Relaxed crystal structures

MnS (Fm-3m), relaxed in r2SCANh:
{"group": "Fm-3m", "cell": {"a": 5.194}, "sites": [["Mn", "4a", 0, 0, 0], ["S", "4b", 0.5, 0.5, 0.5]]}
